Relaxed structures from a DFT study of interstitial H in amorphous Ga-Zn oxide (Ga:Zn = 5:1)

They can include metastable forms and reference structures, such as a clean host or a free molecule. Learned potentials proposed many of the starting structures, and made any amorphous part.

A periodic cell (Ga60HO102Zn12, charge +1), relaxed in r2SCAN:
175
Lattice="12.8936 0 0 0 12.8936 0 0 0 12.8936" pbc="T T T"
O 5.936 0.093 0.021
O 11.92 2.576 0.096
O 2.077 2.934 0.139
O 3.7 11.641 0.132
O 9.319 1.103 0.151
Ga 7.449 1.152 0.247
O 0.492 5.062 0.259
O 1.1 0.034 0.386
O 0.109 7.594 0.441
Zn 7.204 7.632 0.377
O 3.337 8.707 0.537
Ga 5.327 5.058 0.645
O 3.563 5.612 0.594
Ga 12.222 9.324 0.797
O 11.638 11.126 0.785
Zn 10.115 12.31 0.807
Ga 2.164 4.547 0.999
O 7.859 9.366 1.151
Zn 2.307 1.346 1.325
O 11.043 5.861 1.344
O 10.616 8.403 1.32
O 8.557 4.007 1.363
O 6.01 6.644 1.395
Ga 4.815 12.316 1.417
O 0.824 10.1 1.659
Ga 0.232 11.927 1.726
O 5.572 3.745 1.8
Ga 12.843 6.298 1.838
Ga 12.158 2.197 1.872
Ga 2.471 9.313 2.003
O 7.264 1.411 2.081
O 11.601 0.43 2.201
O 3.832 0.708 2.332
Ga 9.981 4.674 2.271
O 8.881 11.887 2.259
Ga 7.195 3.254 2.367
O 0.977 2.222 2.598
O 1.414 5.24 2.568
Ga 8.476 10.144 2.728
O 11.233 3.451 2.865
O 5.785 11.887 2.924
Ga 10.449 7.519 3.045
Ga 5.789 6.805 3.144
O 1.97 7.929 3.113
O 3.469 10.375 3.097
Ga 7.877 0.147 3.313
O 12.261 7.25 3.457
O 1.037 12.39 3.452
O 9.535 5.949 3.558
Ga 2.555 6.265 3.57
O 9.518 8.95 3.731
O 4.288 5.854 3.768
O 6.078 8.483 3.847
Zn 5.195 10.221 3.942
Ga 11.014 0.29 3.956
Ga 4.761 0.373 3.968
Ga 0.99 1.199 4.144
O 7.597 3.426 4.144
O 9.366 1.089 4.199
O 8.019 10.822 4.444
Zn 2.268 11.102 4.416
O 6.678 6.068 4.607
Ga 0.699 8.04 4.598
O 4.711 2.129 4.713
Zn 11.911 3.445 4.652
O 0.671 9.9 4.73
O 6.714 0.449 4.78
O 12.166 1.478 4.864
Zn 8.411 5.122 4.987
O 11.016 11.782 5.092
O 1.724 6.523 5.185
O 3.721 12.334 5.22
Ga 6.452 2.47 5.271
Ga 4.894 5.381 5.506
Ga 6.605 7.804 5.514
Ga 9.169 9.591 5.511
O 1.877 1.88 5.645
Ga 9.372 2.178 5.706
O 10.205 3.836 5.744
Ga 12.158 10.491 5.696
O 5.912 10.284 5.879
Ga 7.175 11.709 5.938
O 3.179 4.48 6.046
Ga 3.6 2.685 6.112
O 12.781 4.378 6.091
O 10.916 9.166 6.145
O 8.201 8.12 6.32
O 5.655 3.933 6.379
Ga 1.509 5.218 6.443
O 5.12 7.022 6.404
O 3.162 9.61 6.426
O 7.766 2.514 6.557
O 0.465 8.069 6.648
O 8.707 10.889 6.847
Ga 11.215 4.76 7.037
O 8.08 5.425 6.961
Ga 3.746 12.72 7.027
Zn 11.124 12.741 7
O 9.736 1.089 7.179
O 10.715 6.54 7.184
Ga 1.155 1.456 7.321
Ga 4.744 9.955 7.251
Ga 11.716 8.09 7.45
Ga 2.033 8.642 7.428
O 12.344 11.263 7.377
O 6.859 12.89 7.377
O 4.041 1.579 7.524
O 1.952 12.663 7.562
Ga 6.883 4.291 7.781
Ga 8.93 6.877 7.76
O 12.381 1.118 8.007
Ga 8.084 1.318 8.039
O 4.633 11.568 8.148
O 1.114 5.388 8.232
Ga 4.801 7.047 8.231
O 2.96 7.26 8.287
O 1.782 2.728 8.492
O 5.473 8.736 8.505
Ga 8.624 10.192 8.502
Ga 0.88 11.503 8.483
O 11.456 4.274 8.822
O 5.752 5.559 8.837
O 1.569 9.831 8.817
O 9.189 8.469 8.86
O 7.311 2.907 8.963
Ga 6.275 12.204 9.002
Ga 0.425 3.842 9.19
O 12.056 8.531 9.191
O 7.102 10.602 9.42
Zn 3.394 1.878 9.489
O 8.971 5.945 9.497
O 8.098 0.345 9.649
Ga 2.078 6.198 9.604
O 10.04 10.9 9.576
Ga 12.32 0.914 9.838
O 5.536 0.607 10.078
Ga 10.41 5.035 10.206
Ga 10.709 9.236 10.164
O 0.445 12.285 10.16
O 4.717 3.115 10.251
Ga 5.807 9.384 10.289
Ga 6.354 2.239 10.403
Ga 5.029 4.886 10.449
Ga 0.903 9.237 10.444
O 0.011 2.491 10.522
O 3.511 5.826 10.649
Ga 9.391 12.364 10.56
O 0.854 4.854 10.725
Zn 8.406 7.32 10.695
O 10.735 0.762 10.75
O 1.311 7.476 10.789
O 4.965 10.903 10.942
O 3.037 0.499 10.954
O 4.382 8.452 11.077
O 9.752 3.76 11.349
O 11.268 6.304 11.356
O 7.168 8.689 11.453
O 12.234 9.722 11.484
O 1.958 10.425 11.454
Ga 4.675 12.629 11.522
O 9.789 8.644 11.649
H 12.219 10.674 11.686
Ga 1.742 12.278 11.665
Ga 0.178 6.367 11.808
O 6.151 5.183 11.885
Ga 10.368 2.168 11.994
O 7.184 2.554 11.988
Ga 0.517 3.37 12.079
Ga 3.682 9.941 12.058
O 8.91 11.533 12.125
Zn 3.563 7.136 12.216
Zn 8.069 4.407 12.323
Ga 8.452 9.818 12.341
O 8.607 6.422 12.561
Ga 10.33 7.049 12.874

A periodic cell (Ga60HO102Zn12, charge +1), relaxed in HSE06:
175
Lattice="12.8936 0 0 0 12.8936 0 0 0 12.8936" pbc="T T T"
O 5.949 0.104 0.016
O 9.322 1.098 0.131
O 11.923 2.574 0.098
O 2.067 2.948 0.139
O 3.728 11.643 0.134
Ga 7.458 1.164 0.234
O 0.492 5.074 0.248
O 1.118 0.023 0.385
O 0.098 7.599 0.437
Zn 7.211 7.643 0.384
O 3.321 8.717 0.542
Ga 5.333 5.065 0.645
O 3.57 5.608 0.586
Ga 12.218 9.323 0.817
O 11.65 11.124 0.771
Zn 10.111 12.303 0.808
Ga 2.162 4.563 0.984
O 7.88 9.376 1.154
Zn 2.308 1.356 1.322
O 11.046 5.865 1.345
O 10.623 8.395 1.323
O 8.561 4.016 1.366
O 6.006 6.653 1.397
Ga 4.83 12.341 1.409
O 0.815 10.096 1.673
Ga 0.238 11.926 1.718
O 5.585 3.76 1.802
Ga 12.841 6.309 1.833
Ga 12.159 2.197 1.873
Ga 2.461 9.306 2.013
O 7.284 1.421 2.068
O 11.605 0.43 2.2
O 3.842 0.722 2.324
Ga 9.989 4.676 2.268
O 8.895 11.893 2.286
Ga 7.202 3.26 2.364
O 1.413 5.252 2.549
O 0.975 2.22 2.598
Ga 8.486 10.148 2.736
O 11.237 3.454 2.858
O 5.757 11.884 2.925
Ga 10.45 7.514 3.048
Ga 5.767 6.8 3.143
O 1.955 7.921 3.118
O 3.451 10.346 3.121
Ga 7.906 0.183 3.312
O 1.03 12.397 3.444
O 12.259 7.251 3.454
O 9.541 5.944 3.555
Ga 2.538 6.261 3.577
O 9.525 8.944 3.729
O 4.271 5.857 3.773
O 6.053 8.461 3.87
Zn 5.185 10.211 3.949
Ga 11.026 0.297 3.953
Ga 4.755 0.359 3.962
Ga 0.99 1.2 4.14
O 7.594 3.416 4.14
O 9.384 1.103 4.203
O 8.011 10.784 4.448
Zn 2.249 11.104 4.408
O 6.662 6.047 4.592
Ga 0.691 8.04 4.603
O 4.721 2.107 4.719
Zn 11.904 3.449 4.652
O 0.654 9.896 4.745
O 6.735 0.438 4.766
O 12.171 1.488 4.851
Zn 8.404 5.115 4.983
O 11.036 11.804 5.099
O 1.708 6.514 5.186
O 3.704 12.344 5.216
Ga 6.457 2.46 5.267
Ga 4.882 5.366 5.502
Ga 6.603 7.759 5.51
Ga 9.15 9.565 5.512
O 1.872 1.872 5.647
Ga 9.375 2.181 5.715
Ga 12.142 10.489 5.707
O 10.21 3.832 5.754
O 5.89 10.314 5.88
Ga 7.175 11.701 5.929
O 3.173 4.463 6.031
Ga 3.596 2.671 6.096
O 12.778 4.388 6.091
O 10.903 9.166 6.147
O 8.188 8.099 6.311
O 5.652 3.924 6.371
Ga 1.51 5.208 6.441
O 5.122 6.995 6.41
O 7.765 2.505 6.549
O 3.161 9.603 6.46
O 0.461 8.067 6.651
O 8.688 10.862 6.844
Ga 11.219 4.763 7.037
O 8.065 5.425 6.963
Ga 3.735 12.714 7.021
Zn 11.137 12.757 6.992
O 9.742 1.101 7.184
O 10.705 6.536 7.177
Ga 1.169 1.449 7.33
Ga 4.747 9.959 7.26
Ga 11.707 8.083 7.441
Ga 2.022 8.642 7.446
O 12.34 11.261 7.382
O 6.874 12.887 7.37
O 4.014 1.573 7.516
O 1.947 12.653 7.562
Ga 6.867 4.292 7.778
Ga 8.926 6.865 7.765
O 12.395 1.112 8.011
Ga 8.087 1.316 8.035
O 4.635 11.578 8.14
O 1.143 5.37 8.233
Ga 4.794 7.048 8.23
O 2.957 7.265 8.298
O 1.771 2.714 8.512
O 5.461 8.734 8.514
Ga 8.609 10.182 8.502
Ga 0.869 11.506 8.487
O 11.467 4.288 8.82
O 5.738 5.556 8.835
O 1.538 9.829 8.827
O 7.304 2.904 8.947
O 9.15 8.456 8.863
Ga 6.274 12.211 8.989
Ga 0.428 3.847 9.195
O 12.024 8.512 9.179
O 7.09 10.608 9.409
Zn 3.399 1.888 9.494
O 8.979 5.941 9.498
O 8.109 0.347 9.643
Ga 2.079 6.199 9.61
O 10.021 10.891 9.573
Ga 12.329 0.923 9.84
O 5.554 0.607 10.08
O 4.727 3.12 10.248
Ga 10.412 5.031 10.204
Ga 10.714 9.246 10.161
O 0.464 12.305 10.159
Ga 5.812 9.393 10.294
Ga 6.36 2.243 10.393
O 12.887 2.506 10.528
Ga 5.027 4.89 10.452
Ga 0.922 9.247 10.468
O 3.516 5.838 10.648
Ga 9.394 12.364 10.555
O 10.744 0.756 10.745
O 0.856 4.862 10.723
Zn 8.425 7.335 10.691
O 1.298 7.478 10.783
O 4.965 10.907 10.94
O 3.056 0.502 10.965
O 4.405 8.466 11.107
O 9.764 3.753 11.345
O 11.263 6.295 11.362
O 7.179 8.706 11.456
O 12.24 9.733 11.459
O 1.976 10.437 11.459
Ga 4.691 12.629 11.519
O 9.802 8.651 11.649
H 12.219 10.671 11.704
Ga 1.756 12.286 11.66
Ga 0.17 6.373 11.802
O 6.148 5.176 11.887
Ga 10.38 2.163 11.986
O 7.189 2.557 11.975
Ga 0.511 3.38 12.081
Ga 3.694 9.95 12.072
O 8.926 11.527 12.118
Zn 3.573 7.144 12.225
Zn 8.08 4.409 12.32
Ga 8.463 9.818 12.342
O 8.61 6.436 12.559
Ga 10.333 7.049 12.875

A periodic cell (Ga60HO102Zn12, charge +1), relaxed in r2SCAN:
175
Lattice="12.8936 0 0 0 12.8936 0 0 0 12.8936" pbc="T T T"
O 5.989 0.125 0.015
O 11.952 2.629 0.111
O 9.374 1.11 0.185
O 2.059 2.976 0.158
O 0.572 5.201 0.221
Zn 7.175 7.551 0.177
O 3.771 11.648 0.179
Ga 7.508 1.171 0.256
O 1.065 0.04 0.394
O 12.676 7.651 0.405
Ga 12.477 9.527 0.44
Ga 5.33 5.069 0.649
O 3.575 5.65 0.627
O 3.409 8.694 0.558
Zn 10.132 12.284 0.846
Ga 2.172 4.587 1.015
O 11.562 10.993 1.094
O 8.007 9.337 1.158
Zn 2.302 1.352 1.309
O 11.099 5.686 1.286
O 8.534 4.029 1.36
O 6.07 6.654 1.361
O 10.228 8.073 1.441
H 9.385 8.592 1.351
O 1.013 10.203 1.433
Ga 4.882 12.391 1.416
O 5.541 3.77 1.823
Ga 12.806 6.332 1.839
Ga 0.244 11.926 1.788
Ga 12.183 2.191 1.873
Ga 2.513 9.305 2.007
O 7.26 1.436 2.085
O 11.618 0.427 2.211
O 3.84 0.737 2.325
Ga 9.991 4.615 2.277
O 8.816 11.926 2.26
Ga 7.171 3.278 2.364
O 0.992 2.196 2.615
O 1.365 5.216 2.586
Ga 8.407 10.212 2.789
O 11.203 3.372 2.895
O 1.77 7.88 2.943
O 5.757 11.888 2.948
Ga 5.79 6.859 3.096
Ga 10.335 7.461 3.242
O 3.448 10.231 3.241
Ga 7.888 0.211 3.346
Ga 2.514 6.304 3.519
O 12.163 7.22 3.482
O 1.063 12.359 3.497
O 9.518 5.85 3.604
O 4.259 5.96 3.726
O 6.145 8.519 3.815
O 9.475 8.991 3.769
Ga 11.027 0.301 3.969
Ga 4.736 0.382 3.977
Zn 5.206 10.234 3.979
O 7.575 3.409 4.143
O 9.38 1.107 4.218
Ga 1.016 1.181 4.165
O 8.011 10.882 4.492
Zn 2.275 11.049 4.518
O 6.636 6.061 4.56
Ga 0.619 8.032 4.577
O 4.693 2.134 4.712
Zn 11.925 3.421 4.661
O 0.616 9.881 4.694
O 6.703 0.471 4.795
O 12.192 1.458 4.892
Zn 8.352 5.077 4.992
O 10.998 11.793 5.105
O 1.747 6.608 5.162
O 3.723 12.339 5.239
Ga 6.437 2.457 5.276
Ga 4.881 5.404 5.452
Ga 6.604 7.791 5.485
Ga 9.14 9.613 5.55
O 1.89 1.899 5.655
Ga 9.37 2.18 5.735
Ga 12.132 10.491 5.702
O 10.222 3.814 5.757
O 5.891 10.3 5.897
O 12.791 4.441 6.037
O 3.165 4.515 5.983
Ga 7.158 11.722 5.984
Ga 3.61 2.723 6.12
O 8.209 8.086 6.247
O 10.887 9.177 6.155
O 5.615 3.937 6.357
Ga 1.512 5.274 6.405
O 5.111 7.038 6.377
O 3.106 9.654 6.433
O 7.752 2.523 6.567
O 0.412 8.06 6.649
O 8.01 5.413 6.92
O 8.677 10.87 6.902
Ga 11.23 4.777 7.007
Ga 3.766 12.75 7.042
Zn 11.147 12.771 7
O 10.677 6.535 7.126
O 9.725 1.083 7.199
Ga 1.173 1.458 7.325
Ga 4.705 9.972 7.256
O 6.842 0.016 7.401
Ga 1.987 8.638 7.414
O 12.359 11.28 7.368
O 4.052 1.609 7.533
Ga 11.657 8.09 7.469
O 1.965 12.664 7.545
Ga 8.888 6.83 7.727
Ga 6.845 4.276 7.771
O 12.392 1.144 8.006
Ga 8.076 1.328 8.061
O 1.147 5.387 8.206
Ga 4.799 7.059 8.206
O 4.629 11.58 8.168
O 2.955 7.281 8.274
O 1.8 2.719 8.51
O 5.444 8.755 8.499
Ga 8.643 10.128 8.547
Ga 0.897 11.508 8.479
O 11.491 4.252 8.773
O 5.727 5.558 8.814
O 8.976 8.362 8.839
O 1.541 9.819 8.814
O 7.289 2.908 8.967
Ga 6.283 12.202 9.03
Ga 0.443 3.845 9.169
O 11.961 8.488 9.194
O 8.983 5.853 9.436
O 7.121 10.611 9.437
Zn 3.404 1.879 9.518
Ga 2.09 6.204 9.593
O 10.047 10.863 9.608
O 8.111 0.35 9.669
Ga 12.355 0.933 9.841
O 5.535 0.619 10.085
Ga 10.41 4.966 10.148
O 0.522 12.338 10.131
O 4.719 3.126 10.279
Ga 5.846 9.393 10.276
Ga 6.353 2.246 10.423
Ga 5.036 4.9 10.444
Ga 10.952 9.403 10.372
O 0.003 2.524 10.532
Ga 1.023 9.29 10.505
O 3.522 5.845 10.644
Zn 8.589 7.374 10.591
Ga 9.422 12.367 10.554
O 0.866 4.877 10.692
O 10.774 0.749 10.757
O 1.368 7.496 10.814
O 3.055 0.527 11.017
O 5.045 10.919 10.979
O 4.465 8.459 11.116
O 9.771 3.711 11.321
O 11.273 6.229 11.296
O 7.232 8.708 11.439
O 2.115 10.471 11.43
O 12.414 9.79 11.47
Ga 4.692 12.64 11.542
Ga 0.163 6.414 11.744
O 9.886 8.678 11.709
Ga 1.734 12.286 11.675
O 6.143 5.201 11.888
Ga 10.421 2.156 12
O 7.206 2.567 11.996
Ga 0.529 3.432 12.069
Ga 3.786 9.958 12.111
O 8.957 11.553 12.138
Zn 3.583 7.14 12.203
Zn 8.093 4.399 12.284
Ga 8.486 9.837 12.302
O 8.635 6.377 12.419
Ga 10.377 6.877 12.855

A periodic cell (Ga60HO102Zn12, charge +1), relaxed in HSE06:
175
Lattice="12.8936 0 0 0 12.8936 0 0 0 12.8936" pbc="T T T"
O 5.995 0.131 0.018
O 11.952 2.622 0.11
O 9.369 1.107 0.163
Ga 7.509 1.181 0.245
O 2.051 2.991 0.159
O 0.56 5.198 0.21
Zn 7.19 7.57 0.206
O 3.793 11.648 0.179
O 1.083 0.035 0.392
O 12.691 7.655 0.406
Ga 12.485 9.53 0.439
Ga 5.333 5.075 0.644
O 3.58 5.645 0.61
O 3.402 8.703 0.56
Zn 10.13 12.287 0.845
Ga 2.167 4.606 0.996
O 11.576 11.002 1.08
O 8.036 9.354 1.166
Zn 2.303 1.366 1.309
O 11.094 5.7 1.286
H 9.401 8.6 1.349
O 8.535 4.039 1.365
O 6.06 6.661 1.365
O 10.234 8.073 1.432
O 1.011 10.201 1.439
Ga 4.886 12.402 1.415
O 5.553 3.784 1.82
Ga 12.798 6.34 1.83
Ga 0.25 11.93 1.776
Ga 12.182 2.195 1.874
Ga 2.516 9.311 2.011
O 7.278 1.448 2.073
O 11.62 0.435 2.21
O 3.846 0.747 2.32
Ga 9.994 4.622 2.274
O 8.843 11.941 2.295
Ga 7.175 3.286 2.362
O 0.989 2.202 2.614
O 1.367 5.252 2.557
Ga 8.442 10.222 2.797
O 11.212 3.388 2.885
O 1.799 7.905 2.985
O 5.742 11.895 2.951
Ga 5.763 6.844 3.098
Ga 10.347 7.46 3.233
O 3.446 10.248 3.233
Ga 7.908 0.247 3.343
Ga 2.502 6.309 3.533
O 12.174 7.233 3.469
O 1.052 12.373 3.483
O 9.529 5.853 3.602
O 4.242 5.946 3.734
O 6.1 8.491 3.838
O 9.495 8.985 3.764
Ga 11.033 0.31 3.965
Ga 4.729 0.369 3.971
Zn 5.203 10.229 3.983
O 7.57 3.402 4.14
O 9.394 1.124 4.223
Ga 1.011 1.188 4.159
O 6.62 6.039 4.548
O 8.002 10.835 4.497
Zn 2.258 11.063 4.491
Ga 0.624 8.042 4.582
O 4.704 2.111 4.718
Zn 11.913 3.427 4.662
O 0.606 9.888 4.714
O 6.728 0.461 4.789
O 12.193 1.471 4.877
Zn 8.346 5.075 4.987
O 11.018 11.817 5.112
O 1.722 6.59 5.165
O 3.707 12.347 5.235
Ga 6.443 2.445 5.274
Ga 4.871 5.385 5.453
Ga 6.597 7.75 5.481
Ga 9.123 9.583 5.551
O 1.884 1.886 5.657
Ga 9.372 2.184 5.745
Ga 12.118 10.493 5.713
O 10.224 3.813 5.766
O 5.875 10.327 5.9
O 12.786 4.443 6.042
O 3.16 4.494 5.975
Ga 7.164 11.713 5.977
Ga 3.606 2.705 6.106
O 8.197 8.061 6.23
O 10.878 9.178 6.156
O 5.612 3.924 6.353
Ga 1.512 5.257 6.405
O 5.113 7.009 6.384
O 3.114 9.64 6.465
O 7.751 2.515 6.562
O 0.412 8.067 6.652
O 7.999 5.409 6.923
O 8.664 10.843 6.899
Ga 11.231 4.779 7.01
Ga 3.753 12.738 7.037
Zn 11.156 12.785 6.993
O 10.67 6.532 7.125
O 9.73 1.095 7.204
Ga 1.186 1.448 7.334
Ga 4.713 9.972 7.265
O 6.859 0.01 7.397
Ga 1.982 8.638 7.432
O 12.35 11.277 7.378
O 4.023 1.597 7.525
Ga 11.652 8.085 7.457
O 1.958 12.651 7.55
Ga 8.883 6.818 7.731
Ga 6.832 4.273 7.768
O 12.406 1.133 8.012
Ga 8.081 1.324 8.058
O 1.171 5.369 8.207
Ga 4.793 7.057 8.207
O 4.634 11.587 8.161
O 2.952 7.281 8.284
O 1.787 2.704 8.528
O 5.435 8.75 8.508
Ga 8.629 10.12 8.549
Ga 0.883 11.507 8.485
O 11.498 4.263 8.774
O 5.716 5.553 8.813
O 8.914 8.349 8.831
O 1.51 9.815 8.825
O 7.284 2.903 8.954
Ga 6.282 12.206 9.017
Ga 0.444 3.847 9.174
O 11.917 8.467 9.184
O 8.994 5.852 9.439
O 7.11 10.615 9.431
Zn 3.404 1.885 9.522
Ga 2.09 6.2 9.597
O 10.029 10.848 9.616
O 8.125 0.35 9.663
Ga 12.362 0.938 9.844
O 5.555 0.614 10.091
Ga 10.413 4.965 10.148
O 0.534 12.35 10.135
O 4.727 3.127 10.27
Ga 5.85 9.399 10.281
Ga 6.356 2.247 10.413
Ga 5.032 4.899 10.443
Ga 10.957 9.403 10.372
O 12.883 2.533 10.536
Ga 1.044 9.292 10.524
O 3.526 5.85 10.64
Zn 8.582 7.377 10.591
Ga 9.425 12.366 10.551
O 0.866 4.88 10.691
O 10.781 0.744 10.754
O 1.355 7.493 10.807
O 3.073 0.526 11.023
O 5.043 10.92 10.978
O 4.478 8.47 11.134
O 9.781 3.709 11.319
O 11.269 6.225 11.304
O 2.126 10.479 11.436
O 7.233 8.725 11.454
O 12.422 9.777 11.466
Ga 4.707 12.637 11.543
Ga 0.155 6.415 11.741
O 9.888 8.679 11.703
Ga 1.749 12.293 11.672
O 6.138 5.188 11.885
Ga 10.427 2.152 11.992
O 7.207 2.566 11.982
Ga 0.521 3.437 12.071
Ga 3.795 9.964 12.119
O 8.971 11.549 12.135
Zn 3.593 7.147 12.205
Zn 8.097 4.397 12.282
Ga 8.497 9.838 12.301
O 8.628 6.387 12.421
Ga 10.368 6.877 12.849

A periodic cell (Ga60HO102Zn12, charge +1), relaxed in r2SCAN:
175
Lattice="12.8936 0 0 0 12.8936 0 0 0 12.8936" pbc="T T T"
O 9.372 1.056 0.118
O 11.975 2.533 0.101
Ga 7.511 1.138 0.207
O 2.118 2.919 0.19
O 0.5 5.02 0.247
Zn 7.128 7.531 0.2
O 3.827 11.606 0.179
O 1.132 0.024 0.424
O 0.151 7.592 0.474
O 3.578 5.573 0.628
O 3.389 8.694 0.602
Ga 12.255 9.398 0.638
Ga 5.333 4.976 0.679
Zn 10.128 12.271 0.7
Ga 2.139 4.553 1.039
O 11.573 11.126 1.029
O 7.75 9.254 1.091
Zn 2.366 1.3 1.336
O 8.61 3.977 1.344
O 11.072 5.852 1.294
O 10.619 8.424 1.266
O 6.06 6.564 1.388
Ga 5.029 12.193 1.421
O 0.86 10.158 1.575
O 5.626 3.6 1.752
Ga 0.22 11.947 1.773
Ga 12.193 2.248 1.891
Ga 12.796 6.392 1.895
Ga 2.445 9.344 1.997
O 7.403 1.307 2.052
O 11.611 0.507 2.259
O 3.978 0.576 2.308
Ga 7.274 3.166 2.33
Ga 9.988 4.742 2.258
O 8.952 11.697 2.272
O 1.03 2.239 2.619
O 1.369 5.3 2.579
O 6.146 11.33 2.593
Ga 7.715 10.081 2.766
H 9.659 11.338 2.836
O 11.246 3.508 2.87
Ga 10.322 7.711 2.997
Ga 5.843 6.906 3.101
O 1.859 7.984 3.091
O 3.425 10.38 3.158
Ga 7.809 0.087 3.446
O 9.466 6.074 3.474
Ga 2.52 6.351 3.544
O 12.135 7.356 3.485
O 1.052 12.445 3.492
O 6.303 8.649 3.689
O 9.254 9.117 3.697
O 4.276 6.044 3.756
Ga 11.009 0.393 3.996
Ga 4.551 0.692 4.038
Zn 5.096 10.251 3.981
O 7.585 3.523 4.105
O 9.305 1.093 4.208
Ga 0.969 1.257 4.187
Zn 2.226 11.137 4.448
O 7.876 11.304 4.428
O 6.374 0.75 4.502
O 6.621 6.204 4.615
Ga 0.616 8.083 4.611
O 4.471 2.434 4.675
Zn 11.9 3.516 4.654
O 0.657 9.941 4.772
O 12.155 1.543 4.921
Zn 8.36 5.258 4.926
O 11.008 11.834 5.084
Ga 6.329 2.607 5.155
O 1.672 6.582 5.152
O 3.753 12.366 5.208
Ga 4.858 5.502 5.492
Ga 6.559 7.975 5.526
Ga 9.277 9.378 5.536
O 1.861 1.912 5.698
Ga 9.272 2.257 5.663
O 10.189 3.858 5.728
Ga 12.149 10.556 5.722
O 5.948 9.999 5.92
O 12.775 4.423 6.093
O 3.153 4.627 6.128
O 11.011 9.108 6.08
Ga 7.214 11.46 6.104
Ga 3.529 2.83 6.222
O 8.247 7.97 6.206
O 5.614 4.023 6.339
O 5.09 7.132 6.408
O 7.632 2.458 6.479
Ga 1.46 5.335 6.461
O 3.103 9.656 6.488
O 0.455 8.047 6.689
O 8.745 10.642 6.83
O 8.069 5.346 6.914
Ga 3.762 12.755 7.027
Zn 11.161 12.867 6.973
O 9.711 1.156 7.13
Ga 11.205 4.736 7.051
O 10.697 6.512 7.164
Ga 4.692 9.897 7.316
O 6.886 12.793 7.296
Ga 1.173 1.454 7.367
O 12.338 11.336 7.387
O 4.066 1.615 7.518
Ga 11.701 8.045 7.487
Ga 1.992 8.645 7.491
O 1.974 12.657 7.586
Ga 6.857 4.255 7.746
Ga 8.902 6.755 7.757
O 12.387 1.174 8.028
Ga 8.057 1.302 7.971
O 4.688 11.57 8.079
Ga 4.785 7.018 8.248
O 1.092 5.417 8.254
O 2.948 7.256 8.298
O 1.829 2.737 8.513
Ga 0.887 11.487 8.508
O 5.423 8.712 8.561
Ga 8.674 10.049 8.56
O 11.487 4.239 8.823
O 5.759 5.535 8.819
O 8.964 8.291 8.825
O 7.294 2.857 8.911
O 1.514 9.807 8.894
Ga 6.311 12.182 9.011
Ga 0.451 3.848 9.2
O 11.954 8.518 9.194
O 7.119 10.566 9.357
Zn 3.413 1.869 9.535
O 8.988 5.807 9.479
O 8.096 0.285 9.57
Ga 2.085 6.188 9.639
O 10.051 10.838 9.593
Ga 12.336 0.917 9.855
O 5.538 0.6 10.051
Ga 10.454 5.003 10.218
O 0.497 12.321 10.156
O 4.739 3.116 10.267
Ga 5.845 9.368 10.303
Ga 6.367 2.228 10.389
Ga 10.959 9.393 10.407
O 0.034 2.493 10.538
Ga 5.065 4.888 10.463
Ga 9.388 12.333 10.528
O 3.575 5.87 10.634
Zn 8.527 7.332 10.594
Ga 0.984 9.258 10.613
O 10.73 0.739 10.717
O 0.924 4.852 10.723
O 1.373 7.466 10.843
O 5.013 10.913 10.901
O 3.061 0.502 11.013
O 4.464 8.45 11.183
O 9.809 3.725 11.363
O 11.306 6.287 11.351
O 7.215 8.657 11.392
O 2.09 10.463 11.482
Ga 4.701 12.616 11.534
O 9.811 8.65 11.642
O 12.357 9.665 11.598
Ga 1.729 12.276 11.681
Ga 0.204 6.37 11.848
O 7.251 2.535 11.944
O 6.164 5.158 11.917
Ga 10.43 2.145 11.994
Ga 0.567 3.361 12.094
Ga 3.776 9.939 12.125
O 8.893 11.498 12.101
Zn 8.119 4.405 12.3
Zn 3.578 7.12 12.26
Ga 8.456 9.767 12.366
O 8.637 6.394 12.482
O 6.011 0.084 12.88
Ga 10.341 7.045 12.853
